Relaxed structures from a DFT study of P on C's site next to interstitial H in SiC (P63mc)

They can include metastable forms and reference structures, such as a clean host or a free molecule. Learned potentials proposed many of the starting structures, and made any amorphous part.

A periodic cell (C79HPSi80, charge +2), relaxed in HSE06:
161
Lattice="-6.1457 10.6446 0 7.6821 -2.6612 -10.0564 -12.2914 -5.3223 0" pbc="T T T"
Si -1.544 -2.663 -10.054
Si -6.148 0.002 -10.055
Si -7.682 2.658 -10.055
Si -4.614 2.656 -10.055
Si 0.013 5.314 -10.054
H 5.257 -2.161 -8.851
P -6.15 -5.318 -8.19
C -3.024 -5.321 -8.167
C -1.538 -2.66 -8.169
C 1.532 -2.656 -8.184
C -7.711 -2.622 -8.172
C -4.583 -2.616 -8.169
C -9.226 -0.002 -8.175
C -6.149 0.005 -8.17
C -3.068 0.02 -8.174
C -0.024 0.004 -8.174
C 3.017 0.001 -8.17
C -10.739 2.619 -8.166
C -7.68 2.662 -8.169
C -4.608 2.663 -8.171
C -1.535 2.668 -8.173
C 1.533 2.659 -8.171
C -6.126 5.326 -8.176
C -3.068 5.314 -8.185
C 0.002 5.321 -8.167
C 4.63 -2.677 -8.093
Si -3.12 7.06 -7.567
Si -0.006 -3.551 -7.543
Si -3.066 -3.542 -7.527
Si -6.146 -3.3 -7.456
Si -7.7 -0.857 -7.54
Si -1.55 -0.884 -7.543
Si 1.485 -0.883 -7.542
Si -4.593 -0.846 -7.543
Si -9.196 1.747 -7.537
Si -6.143 1.777 -7.544
Si -3.069 1.785 -7.545
Si -0.008 1.776 -7.544
Si 3.059 1.785 -7.527
Si -7.64 4.435 -7.538
Si -4.606 4.43 -7.546
Si -1.533 4.431 -7.542
Si 1.538 4.427 -7.538
Si 0.048 7.049 -7.469
Si -4.403 -6.325 -7.447
Si 4.386 -0.942 -7.379
C -7.69 -0.884 -5.65
C -4.613 -0.881 -5.654
C -1.542 -0.887 -5.653
C 1.532 -0.886 -5.654
C -6.149 1.775 -5.657
C -3.074 1.778 -5.653
C -0.002 1.775 -5.654
C -4.607 4.44 -5.658
C -1.535 4.44 -5.654
C -6.143 7.097 -5.655
C -3.063 7.105 -5.68
C -7.712 -6.21 -5.564
C -9.219 -3.55 -5.641
C -6.149 -3.517 -5.61
C -3.076 -3.549 -5.641
C -10.757 -0.887 -5.649
C -12.283 1.774 -5.612
C -9.217 1.772 -5.646
C -10.732 4.422 -5.601
C -7.675 4.437 -5.648
Si -9.25 -5.309 -4.983
Si -6.139 -5.313 -5.015
Si -1.532 -2.661 -5.034
Si -7.698 -2.646 -5.002
Si -4.599 -2.647 -5.011
Si -12.289 -0.008 -5.018
Si -9.222 0 -5.021
Si -6.153 0.004 -5.036
Si -3.078 0.003 -5.044
Si -0.004 0 -5.042
Si -13.831 2.645 -4.992
Si -10.74 2.647 -4.986
Si -7.679 2.662 -5.026
Si -4.615 2.664 -5.047
Si -1.538 2.664 -5.041
Si 1.534 2.661 -5.032
Si -9.197 5.328 -5
Si -6.14 5.324 -5.028
Si -3.071 5.325 -5.044
Si -4.61 7.986 -5.035
C -10.75 -2.665 -3.151
C -6.158 -0.003 -3.151
C -3.086 -0.009 -3.152
C 0.007 -0.008 -3.16
C -4.624 2.663 -3.165
C -3.075 5.334 -3.162
C -9.23 -5.32 -3.117
C -7.689 -2.66 -3.129
C -4.613 -2.665 -3.137
C -12.292 0.005 -3.143
C -9.225 -0.002 -3.139
C -13.832 2.654 -3.124
C -10.754 2.658 -3.119
C -7.687 2.661 -3.142
C -1.539 2.664 -3.145
C -12.293 5.322 -3.139
C -9.213 5.324 -3.127
C -6.145 5.322 -3.143
C -7.677 7.978 -3.149
C -4.606 7.982 -3.15
Si -4.634 0.895 -2.558
Si -1.529 0.867 -2.586
Si -3.101 3.563 -2.564
Si -10.761 -4.432 -2.509
Si -7.685 -4.435 -2.504
Si -12.27 -1.763 -2.549
Si -9.222 -1.773 -2.507
Si -6.15 -1.774 -2.515
Si -3.071 -1.8 -2.548
Si -13.83 0.882 -2.51
Si -10.754 0.885 -2.503
Si -7.692 0.888 -2.516
Si -15.369 3.546 -2.504
Si -12.292 3.546 -2.504
Si -9.216 3.548 -2.504
Si -6.154 3.55 -2.519
Si -10.755 6.203 -2.509
Si -7.676 6.207 -2.508
Si -4.612 6.21 -2.519
Si -6.142 8.865 -2.524
C -12.268 -1.764 -0.661
C -1.544 0.847 -0.687
C -3.109 3.564 -0.675
C -10.764 -4.436 -0.617
C -9.222 -1.776 -0.618
C -6.148 -1.776 -0.626
C -13.831 0.884 -0.62
C -10.758 0.887 -0.616
C -7.692 0.887 -0.625
C -4.64 0.892 -0.647
C -15.368 3.546 -0.617
C -12.295 3.547 -0.619
C -9.22 3.55 -0.619
C -6.151 3.544 -0.623
C -13.83 6.207 -0.618
C -10.759 6.201 -0.623
C -7.68 6.209 -0.617
C -4.612 6.209 -0.627
C -9.223 8.831 -0.642
C -6.146 8.865 -0.629
Si -3.128 -0.043 -0.273
Si -1.548 2.666 -0.293
Si -10.748 -2.667 -0.002
Si -7.685 -2.665 -0.003
Si -12.294 0.01 -0.005
Si -6.174 -0.008 -0.011
Si -10.756 2.665 -0.001
Si -7.693 2.66 -0.002
Si -4.623 2.665 -0.011
Si -9.219 5.321 0
Si -6.146 5.32 -0.001
Si -3.078 5.335 -0.009
Si -10.774 7.962 -0.01
Si -4.608 7.979 -0.003
Si -6.134 10.626 -0.009

A periodic cell (C79HPSi80), relaxed in HSE06:
161
Lattice="-6.1457 10.6446 0 7.6821 -2.6612 -10.0564 -12.2914 -5.3223 0" pbc="T T T"
Si -6.143 -5.325 -10.05
Si -4.608 -2.664 -10.055
Si -1.535 -2.664 -10.054
Si 1.537 -2.661 -10.055
Si -3.069 -0.002 -10.055
Si 3.077 0.001 -10.053
Si -4.61 2.663 -10.051
Si -0.003 -5.32 -10.046
C -6.137 -5.329 -8.169
C -3.076 -5.274 -8.204
C -7.661 -2.697 -8.17
C -4.609 -2.656 -8.169
C -1.533 -2.656 -8.17
C 1.534 -2.656 -8.172
C 4.596 -2.663 -8.171
C -6.091 -0.002 -8.169
C -3.053 0.001 -8.171
C 0 -0.013 -8.173
C 3.076 0.002 -8.169
P -9.218 0.091 -8.16
C 1.515 2.623 -8.172
C -10.831 2.679 -8.214
C -7.607 2.687 -8.209
C -4.6 2.662 -8.167
C -1.54 2.657 -8.17
C -6.153 5.334 -8.166
C -3.096 5.324 -8.172
C -0.058 5.315 -8.175
Si -3.072 -3.539 -7.553
Si -4.578 -6.213 -7.529
Si -6.128 -3.581 -7.541
Si 0 -3.548 -7.544
Si -7.5 -0.988 -7.466
Si -4.571 -0.888 -7.54
Si -1.529 -0.893 -7.543
Si 1.54 -0.888 -7.545
Si 4.617 -0.886 -7.544
Si -0.018 1.744 -7.544
Si -6.133 1.778 -7.538
Si -3.072 1.773 -7.541
Si 3.074 1.77 -7.533
Si 1.353 4.334 -7.468
Si -7.713 4.443 -7.531
Si -4.629 4.44 -7.543
Si -1.58 4.432 -7.544
Si -3.083 7.099 -7.546
Si -0.016 7.096 -7.544
Si -9.22 2.19 -7.405
H -9.222 3.623 -6.852
C -7.686 -6.208 -5.651
C -3.077 -3.546 -5.658
C -1.537 -0.888 -5.653
C 1.536 -0.884 -5.654
C -12.291 1.77 -5.65
C -3.075 1.773 -5.65
C -0.005 1.77 -5.654
C -1.543 4.434 -5.654
C -6.145 7.103 -5.652
C -3.075 7.097 -5.654
C -9.22 -3.542 -5.646
C -6.147 -3.55 -5.647
C -10.783 -0.906 -5.611
C -7.656 -0.903 -5.609
C -4.604 -0.887 -5.648
C -9.22 1.777 -5.576
C -6.146 1.772 -5.643
C -10.779 4.449 -5.627
C -4.61 4.436 -5.65
C -7.663 4.452 -5.63
Si -6.155 -5.319 -5.016
Si -7.676 -2.675 -5.007
Si -4.608 -2.663 -5.028
Si -1.542 -2.664 -5.041
Si -9.219 -0.006 -5.025
Si -6.128 0.005 -5.007
Si -3.07 0 -5.028
Si -0.002 -0.001 -5.037
Si 3.072 0.003 -5.036
Si 1.528 2.644 -5.007
Si -10.765 2.671 -4.998
Si -7.673 2.673 -4.998
Si -4.609 2.663 -5.028
Si -1.541 2.66 -5.031
Si -9.221 5.325 -5.025
Si -6.14 5.33 -5.026
Si -3.075 5.322 -5.036
Si -0.018 5.326 -5.011
Si -4.61 7.986 -5.038
Si -1.534 7.983 -5.039
C -9.217 -5.314 -3.155
C -0.003 0.006 -3.157
C -13.819 2.658 -3.156
C -3.066 5.319 -3.154
C -7.694 7.978 -3.159
C -10.757 -2.667 -3.132
C -7.682 -2.664 -3.133
C -4.613 -2.662 -3.142
C -12.296 0.001 -3.133
C -9.219 -0.008 -3.139
C -6.141 0.002 -3.13
C -3.074 -0.001 -3.145
C -10.761 2.663 -3.12
C -7.675 2.663 -3.121
C -4.607 2.662 -3.141
C -1.537 2.662 -3.149
C -12.297 5.324 -3.132
C -9.221 5.323 -3.137
C -6.146 5.321 -3.144
C -4.609 7.984 -3.148
Si -15.344 3.558 -2.554
Si -6.168 8.878 -2.556
Si -10.756 -4.44 -2.512
Si -7.68 -4.433 -2.507
Si -12.295 -1.776 -2.511
Si -9.217 -1.778 -2.507
Si -6.145 -1.775 -2.507
Si -3.077 -1.775 -2.517
Si -13.829 0.889 -2.514
Si -10.754 0.884 -2.507
Si -7.682 0.885 -2.508
Si -4.606 0.889 -2.507
Si -1.54 0.89 -2.52
Si -9.218 3.549 -2.507
Si -6.14 3.548 -2.506
Si -3.07 3.547 -2.515
Si -12.293 3.551 -2.505
Si -10.757 6.209 -2.51
Si -7.683 6.208 -2.519
Si -4.607 6.19 -2.546
C -15.335 3.56 -0.675
C -4.607 6.182 -0.661
C -6.176 8.88 -0.678
C -10.756 -4.437 -0.623
C -12.296 -1.773 -0.628
C -9.215 -1.774 -0.625
C -6.147 -1.773 -0.62
C -13.827 0.888 -0.623
C -10.753 0.885 -0.618
C -7.682 0.885 -0.62
C -4.608 0.89 -0.619
C -1.543 0.891 -0.636
C -12.289 3.549 -0.616
C -9.216 3.548 -0.618
C -6.142 3.547 -0.617
C -3.07 3.548 -0.623
C -13.822 6.214 -0.626
C -10.755 6.209 -0.619
C -7.683 6.207 -0.625
C -9.223 8.87 -0.625
Si -4.609 7.988 -0.25
Si -10.756 -2.651 -0.007
Si -15.356 -0.004 -0.004
Si -3.074 0.001 0
Si -0.012 0.004 -0.016
Si -13.82 2.658 -0.004
Si -7.681 2.657 -0.001
Si -15.355 5.328 -0.011
Si -9.222 5.321 0.001
Si -6.152 5.319 -0.007
Si -10.762 7.984 0
Si -7.693 7.978 -0.01

A periodic cell (C79HPSi80, charge +2), relaxed in DD-r2SCAN (15.1% exact exchange):
161
Lattice="-6.1389 10.6329 0 7.6736 -2.6582 -10.0476 -12.2778 -5.3164 0" pbc="T T T"
Si -1.539 -2.66 -10.044
Si -6.139 0.002 -10.045
Si -7.671 2.655 -10.044
Si -4.606 2.654 -10.044
Si -1.533 2.658 -10.045
Si 0.017 5.31 -10.043
H 5.113 -2.231 -8.892
P -6.142 -5.32 -8.184
C -3.019 -5.316 -8.158
C -1.535 -2.657 -8.161
C 1.531 -2.655 -8.175
C -7.7 -2.621 -8.164
C -4.577 -2.615 -8.161
C -9.214 -0.002 -8.167
C -6.14 0.004 -8.162
C -3.062 0.019 -8.166
C -0.02 0.003 -8.166
C 3.02 -0.003 -8.16
C -10.726 2.617 -8.158
C -7.669 2.659 -8.161
C -4.601 2.658 -8.164
C -1.531 2.666 -8.165
C 1.533 2.657 -8.163
C -6.118 5.319 -8.168
C -3.065 5.305 -8.177
C 0.003 5.32 -8.159
C 4.615 -2.68 -8.017
Si -3.115 7.049 -7.55
Si -3.06 -3.539 -7.52
Si -0.004 -3.547 -7.536
Si -6.138 -3.304 -7.452
Si -7.69 -0.857 -7.533
Si -1.545 -0.883 -7.537
Si 1.488 -0.884 -7.535
Si -4.586 -0.847 -7.537
Si -9.185 1.745 -7.529
Si -6.135 1.774 -7.537
Si -3.064 1.782 -7.538
Si -0.005 1.774 -7.537
Si 3.057 1.782 -7.52
Si -7.629 4.43 -7.53
Si -4.6 4.423 -7.539
Si -1.53 4.428 -7.535
Si 1.537 4.424 -7.531
Si 0.047 7.049 -7.455
Si -4.397 -6.317 -7.439
Si 4.389 -0.943 -7.362
C -6.141 1.773 -5.652
C -4.6 4.435 -5.653
C -3.062 7.094 -5.663
C -7.701 -6.199 -5.55
C -9.207 -3.546 -5.636
C -6.14 -3.515 -5.607
C -3.07 -3.545 -5.636
C -10.743 -0.886 -5.644
C -7.68 -0.883 -5.646
C -4.606 -0.881 -5.648
C -1.538 -0.886 -5.648
C 1.533 -0.886 -5.648
C -12.264 1.771 -5.6
C -9.205 1.77 -5.64
C -3.068 1.776 -5.648
C 0 1.773 -5.649
C -10.718 4.417 -5.595
C -7.665 4.432 -5.642
C -1.531 4.436 -5.649
C -6.134 7.089 -5.65
Si -9.237 -5.302 -4.975
Si -6.13 -5.307 -5.006
Si -1.527 -2.659 -5.032
Si -7.687 -2.644 -4.998
Si -4.593 -2.645 -5.009
Si -12.273 -0.007 -5.011
Si -9.21 -0.001 -5.016
Si -6.145 0.003 -5.034
Si -3.072 0.003 -5.042
Si 0 -0.001 -5.04
Si -13.814 2.642 -4.983
Si -10.726 2.644 -4.979
Si -7.668 2.659 -5.021
Si -4.608 2.662 -5.045
Si -1.533 2.663 -5.04
Si 1.534 2.658 -5.027
Si -9.184 5.322 -4.995
Si -6.131 5.318 -5.023
Si -3.067 5.319 -5.035
Si -4.603 7.976 -5.026
C -6.151 -0.004 -3.151
C 0.012 -0.008 -3.161
C -4.616 2.662 -3.165
C -3.07 5.327 -3.156
C -9.218 -5.313 -3.112
C -10.737 -2.662 -3.147
C -7.678 -2.657 -3.127
C -4.607 -2.664 -3.138
C -12.276 0.004 -3.139
C -9.212 -0.002 -3.136
C -3.08 -0.008 -3.145
C -13.815 2.652 -3.118
C -10.738 2.656 -3.114
C -7.675 2.658 -3.138
C -1.534 2.664 -3.148
C -12.276 5.317 -3.133
C -9.2 5.318 -3.124
C -6.136 5.317 -3.14
C -7.664 7.968 -3.149
C -4.6 7.974 -3.144
Si -3.066 -1.807 -2.555
Si -4.634 0.899 -2.566
Si -1.516 0.872 -2.596
Si -3.094 3.559 -2.561
Si -10.746 -4.427 -2.505
Si -7.674 -4.43 -2.5
Si -12.253 -1.76 -2.546
Si -9.209 -1.771 -2.505
Si -6.142 -1.773 -2.514
Si -13.812 0.881 -2.506
Si -10.74 0.885 -2.5
Si -7.682 0.887 -2.513
Si -15.349 3.542 -2.499
Si -12.276 3.542 -2.499
Si -9.203 3.545 -2.5
Si -6.145 3.547 -2.515
Si -10.74 6.196 -2.505
Si -7.665 6.2 -2.505
Si -4.604 6.204 -2.515
Si -6.133 8.856 -2.521
C -12.253 -1.762 -0.66
C -4.634 0.893 -0.655
C -1.53 0.853 -0.701
C -3.102 3.559 -0.674
C -10.75 -4.432 -0.615
C -9.209 -1.774 -0.617
C -6.139 -1.774 -0.626
C -13.813 0.883 -0.618
C -10.743 0.886 -0.615
C -7.679 0.885 -0.623
C -15.349 3.543 -0.615
C -12.279 3.543 -0.616
C -9.206 3.547 -0.617
C -6.14 3.54 -0.621
C -13.813 6.201 -0.616
C -10.744 6.196 -0.621
C -7.669 6.205 -0.616
C -4.605 6.202 -0.625
C -9.21 8.821 -0.649
C -6.137 8.857 -0.628
Si -3.112 -0.036 -0.376
Si -1.543 2.665 -0.289
Si -10.734 -2.664 0
Si -7.675 -2.662 -0.001
Si -12.277 0.011 -0.004
Si -6.163 -0.011 -0.009
Si -10.741 2.663 0.001
Si -7.68 2.657 -0.001
Si -4.613 2.662 -0.009
Si -6.137 5.315 0.001
Si -3.072 5.329 -0.008
Si -10.76 7.956 -0.007
Si -4.601 7.971 -0.001
Si -6.124 10.614 -0.006

A periodic cell (C79HPSi80), relaxed in DD-r2SCAN (15.1% exact exchange):
161
Lattice="-6.1389 10.6329 0 7.6736 -2.6582 -10.0476 -12.2778 -5.3164 0" pbc="T T T"
Si -6.136 -5.319 -10.041
Si -0.003 -5.314 -10.037
Si -4.603 -2.66 -10.045
Si -1.533 -2.661 -10.044
Si 1.535 -2.657 -10.045
Si -3.066 -0.001 -10.045
Si 3.073 0.002 -10.044
Si -4.605 2.661 -10.042
Si -1.538 2.657 -10.046
C -6.13 -5.323 -8.161
C -3.073 -5.265 -8.198
C -7.652 -2.693 -8.162
C -4.604 -2.653 -8.162
C -1.531 -2.652 -8.163
C 1.532 -2.653 -8.164
C 4.591 -2.659 -8.164
C -6.085 -0.002 -8.162
C -3.05 0.001 -8.163
C 0 -0.013 -8.166
C 3.073 0.002 -8.161
P -9.208 0.089 -8.154
C 1.513 2.621 -8.164
C -10.819 2.675 -8.208
C -7.599 2.683 -8.203
C -4.595 2.659 -8.159
C -1.539 2.654 -8.162
C -6.147 5.328 -8.158
C -3.093 5.319 -8.165
C -0.057 5.309 -8.167
Si -4.569 -6.208 -7.522
Si -6.121 -3.577 -7.534
Si -3.068 -3.535 -7.546
Si -0.001 -3.544 -7.537
Si -7.493 -0.986 -7.459
Si -4.567 -0.887 -7.533
Si -1.527 -0.891 -7.536
Si 1.538 -0.887 -7.537
Si 4.613 -0.885 -7.537
Si -0.018 1.743 -7.536
Si -6.126 1.776 -7.531
Si -3.069 1.771 -7.534
Si 3.071 1.768 -7.526
Si 1.352 4.331 -7.462
Si -7.708 4.436 -7.523
Si -4.625 4.435 -7.535
Si -1.579 4.428 -7.537
Si -3.079 7.091 -7.539
Si -0.016 7.089 -7.537
Si -9.21 2.184 -7.402
H -9.213 3.617 -6.864
C -3.074 -3.542 -5.653
C -7.678 -6.201 -5.646
C -9.21 -3.537 -5.641
C -6.14 -3.545 -5.641
C -10.772 -0.904 -5.606
C -7.648 -0.901 -5.605
C -4.599 -0.886 -5.643
C -1.535 -0.886 -5.648
C 1.534 -0.882 -5.649
C -12.278 1.768 -5.645
C -9.21 1.777 -5.572
C -6.139 1.771 -5.638
C -3.071 1.772 -5.645
C -0.005 1.769 -5.648
C -10.767 4.444 -5.62
C -7.656 4.447 -5.623
C -4.606 4.432 -5.644
C -1.542 4.429 -5.648
C -6.138 7.095 -5.647
C -3.072 7.089 -5.649
Si -6.148 -5.313 -5.011
Si -7.667 -2.671 -5.002
Si -4.603 -2.66 -5.023
Si -1.541 -2.661 -5.036
Si -9.209 -0.004 -5.02
Si -6.122 0.006 -5.002
Si -3.066 0 -5.023
Si -0.002 0 -5.031
Si 3.069 0.003 -5.031
Si 1.527 2.643 -5.003
Si -10.754 2.668 -4.992
Si -7.664 2.67 -4.992
Si -4.604 2.661 -5.023
Si -1.539 2.658 -5.026
Si -9.211 5.321 -5.018
Si -6.134 5.324 -5.021
Si -3.072 5.316 -5.031
Si -0.018 5.321 -5.006
Si -4.605 7.977 -5.034
Si -1.533 7.974 -5.034
C -9.207 -5.308 -3.152
C -0.003 0.007 -3.154
C -13.805 2.656 -3.153
C -3.063 5.313 -3.15
C -7.685 7.97 -3.155
C -10.746 -2.663 -3.129
C -7.673 -2.661 -3.13
C -4.608 -2.659 -3.139
C -12.283 0.002 -3.13
C -9.209 -0.007 -3.136
C -6.134 0.002 -3.127
C -3.071 0 -3.141
C -10.749 2.66 -3.117
C -7.667 2.661 -3.117
C -4.602 2.66 -3.138
C -1.536 2.66 -3.146
C -12.283 5.319 -3.13
C -9.211 5.318 -3.133
C -6.14 5.315 -3.141
C -4.604 7.975 -3.146
Si -15.327 3.555 -2.551
Si -6.161 8.868 -2.553
Si -10.744 -4.435 -2.51
Si -7.672 -4.428 -2.505
Si -12.282 -1.773 -2.509
Si -9.207 -1.775 -2.505
Si -6.139 -1.772 -2.504
Si -3.074 -1.772 -2.514
Si -13.814 0.888 -2.512
Si -10.743 0.884 -2.504
Si -7.673 0.884 -2.505
Si -4.601 0.889 -2.504
Si -1.539 0.889 -2.517
Si -12.279 3.548 -2.502
Si -9.208 3.546 -2.503
Si -6.134 3.545 -2.503
Si -3.067 3.543 -2.512
Si -10.745 6.203 -2.507
Si -7.675 6.202 -2.515
Si -4.602 6.184 -2.543
C -15.318 3.556 -0.674
C -4.602 6.177 -0.66
C -6.168 8.87 -0.677
C -10.744 -4.432 -0.623
C -12.283 -1.77 -0.627
C -9.205 -1.771 -0.625
C -6.141 -1.77 -0.619
C -13.812 0.888 -0.622
C -10.742 0.884 -0.617
C -7.674 0.885 -0.619
C -4.604 0.889 -0.618
C -1.542 0.891 -0.635
C -12.276 3.546 -0.615
C -9.206 3.545 -0.617
C -6.136 3.544 -0.616
C -3.066 3.545 -0.622
C -13.807 6.208 -0.625
C -10.743 6.203 -0.618
C -7.675 6.201 -0.624
C -9.213 8.861 -0.624
Si -4.604 7.98 -0.248
Si -10.744 -2.647 -0.007
Si -15.339 -0.003 -0.004
Si -3.07 0.002 0
Si -0.012 0.004 -0.016
Si -13.805 2.655 -0.004
Si -7.673 2.655 0
Si -15.337 5.323 -0.011
Si -6.145 5.314 -0.006
Si -10.75 7.976 0.001
Si -7.685 7.97 -0.009

A periodic cell (C79HPSi80, charge +2), relaxed in r2SCAN:
161
Lattice="-6.1558 10.6621 0 7.6947 -2.6655 -10.0771 -12.3115 -5.3311 0" pbc="T T T"
Si -1.542 -2.667 -10.073
Si -6.155 0.002 -10.073
Si -3.075 0.005 -10.075
Si -7.691 2.663 -10.072
Si -4.617 2.662 -10.073
Si -1.535 2.667 -10.074
Si 1.542 2.665 -10.075
Si 0.018 5.328 -10.071
H 4.981 -2.303 -8.951
P -6.16 -5.341 -8.208
C -3.026 -5.33 -8.182
C -1.539 -2.664 -8.185
C 1.536 -2.664 -8.198
C -7.721 -2.629 -8.188
C -4.589 -2.623 -8.185
C -9.239 -0.001 -8.191
C -6.157 0.004 -8.185
C -3.07 0.019 -8.189
C -0.018 0.002 -8.189
C 3.031 -0.004 -8.184
C -10.755 2.626 -8.182
C -7.69 2.666 -8.185
C -4.614 2.665 -8.187
C -1.534 2.674 -8.188
C 1.538 2.665 -8.187
C -6.135 5.333 -8.192
C -3.075 5.32 -8.2
C 0.002 5.339 -8.183
C 4.617 -2.692 -7.988
Si -0.003 -3.557 -7.559
Si -7.711 -0.861 -7.556
Si -1.548 -0.885 -7.559
Si 1.495 -0.888 -7.556
Si -4.599 -0.85 -7.559
Si -9.21 1.75 -7.551
Si -6.152 1.779 -7.559
Si -3.071 1.787 -7.561
Si -0.004 1.78 -7.56
Si -7.65 4.442 -7.552
Si -4.612 4.435 -7.561
Si -1.534 4.443 -7.557
Si 1.54 4.438 -7.553
Si -3.125 7.066 -7.556
Si -4.409 -6.333 -7.461
Si -3.068 -3.549 -7.542
Si -6.155 -3.319 -7.476
Si 3.066 1.786 -7.542
Si 0.044 7.076 -7.476
Si 4.405 -0.947 -7.376
C -9.232 -3.556 -5.652
C -3.078 -3.555 -5.653
C -10.773 -0.888 -5.66
C -7.702 -0.886 -5.663
C -4.618 -0.883 -5.664
C -1.542 -0.888 -5.663
C 1.54 -0.889 -5.664
C -9.23 1.776 -5.656
C -6.157 1.778 -5.668
C -3.076 1.781 -5.664
C 0.001 1.778 -5.667
C -7.685 4.444 -5.658
C -4.612 4.447 -5.67
C -1.535 4.451 -5.665
C -6.15 7.108 -5.667
C -3.075 7.11 -5.666
C -7.721 -6.214 -5.559
C -6.157 -3.525 -5.625
C -12.297 1.777 -5.612
C -10.747 4.429 -5.611
Si -6.163 0.003 -5.05
Si -3.08 0.003 -5.057
Si 0.003 -0.001 -5.057
Si -4.621 2.67 -5.062
Si -1.536 2.673 -5.058
Si -9.262 -5.316 -4.988
Si -6.147 -5.321 -5.018
Si -7.708 -2.652 -5.014
Si -4.606 -2.654 -5.027
Si -1.53 -2.667 -5.048
Si -12.306 -0.005 -5.025
Si -9.236 0 -5.031
Si -13.852 2.649 -4.994
Si -10.755 2.652 -4.992
Si -7.689 2.666 -5.035
Si 1.539 2.667 -5.042
Si -9.209 5.337 -5.009
Si -6.147 5.333 -5.037
Si -3.076 5.332 -5.045
Si -4.617 7.997 -5.036
C -10.765 -2.669 -3.157
C -4.621 -2.673 -3.15
C -6.17 -0.005 -3.164
C 0.016 -0.008 -3.174
C -4.629 2.672 -3.177
C -1.537 2.675 -3.162
C -3.077 5.34 -3.162
C -7.682 7.988 -3.161
C -9.242 -5.327 -3.119
C -7.698 -2.665 -3.137
C -12.309 0.005 -3.147
C -9.237 -0.002 -3.145
C -3.086 -0.007 -3.147
C -13.852 2.659 -3.124
C -10.767 2.664 -3.122
C -7.695 2.665 -3.147
C -12.308 5.332 -3.14
C -9.224 5.333 -3.132
C -6.151 5.332 -3.148
C -4.613 7.996 -3.149
Si -12.285 -1.763 -2.553
Si -3.073 -1.822 -2.571
Si -4.655 0.907 -2.581
Si -1.51 0.882 -2.614
Si -3.101 3.569 -2.568
Si -10.773 -4.438 -2.512
Si -7.694 -4.442 -2.507
Si -9.233 -1.775 -2.512
Si -6.159 -1.778 -2.522
Si -13.849 0.883 -2.511
Si -10.769 0.888 -2.506
Si -7.703 0.89 -2.52
Si -15.391 3.552 -2.504
Si -12.309 3.552 -2.505
Si -9.227 3.555 -2.506
Si -6.162 3.558 -2.522
Si -10.769 6.212 -2.511
Si -7.685 6.216 -2.511
Si -4.616 6.221 -2.521
Si -6.149 8.881 -2.528
C -12.285 -1.766 -0.662
C -4.649 0.898 -0.667
C -1.522 0.862 -0.715
C -3.108 3.569 -0.676
C -9.234 8.843 -0.659
C -10.779 -4.443 -0.616
C -9.233 -1.778 -0.619
C -6.155 -1.779 -0.629
C -13.85 0.886 -0.618
C -10.771 0.889 -0.616
C -7.698 0.887 -0.624
C -15.39 3.553 -0.615
C -12.311 3.554 -0.617
C -9.229 3.557 -0.618
C -6.155 3.55 -0.622
C -13.849 6.218 -0.617
C -10.771 6.216 -0.621
C -7.689 6.223 -0.617
C -4.616 6.22 -0.625
C -6.153 8.883 -0.63
Si -3.109 -0.029 -0.474
Si -1.545 2.674 -0.286
Si -10.763 -2.671 0
Si -7.695 -2.669 0
Si -15.391 0.013 -0.007
Si -12.309 0.012 -0.003
Si -6.176 -0.012 -0.007
Si -16.924 2.663 0
Si -7.699 2.664 0.001
Si -4.622 2.669 -0.008
Si -18.452 5.313 -0.004
Si -10.789 7.982 -0.005
